Relaxed crystal structures

SiSe (Pnma), relaxed in vdW-DF3-opt2:
{"group": "Pnma", "cell": {"a": 10.944, "b": 3.634, "c": 4.284}, "sites": [["Si", "4c", 0.0337, 0.25, 0.1832], ["Se", "4c", 0.3569, 0.25, -0.0085]]}

GeTe (Fm-3m), relaxed in vdW-DF3-opt2:
{"group": "Fm-3m", "cell": {"a": 5.973}, "sites": [["Ge", "4a", 0, 0, 0], ["Te", "4b", 0.5, 0.5, 0.5]]}

PbS (Cmcm), relaxed in vdW-DF3-opt2:
{"group": "Cmcm", "cell": {"a": 4.132, "b": 11.697, "c": 4.283}, "sites": [["Pb", "4c", 0, 0.1274, 0.25], ["S", "4c", 0, 0.3592, 0.25]]}
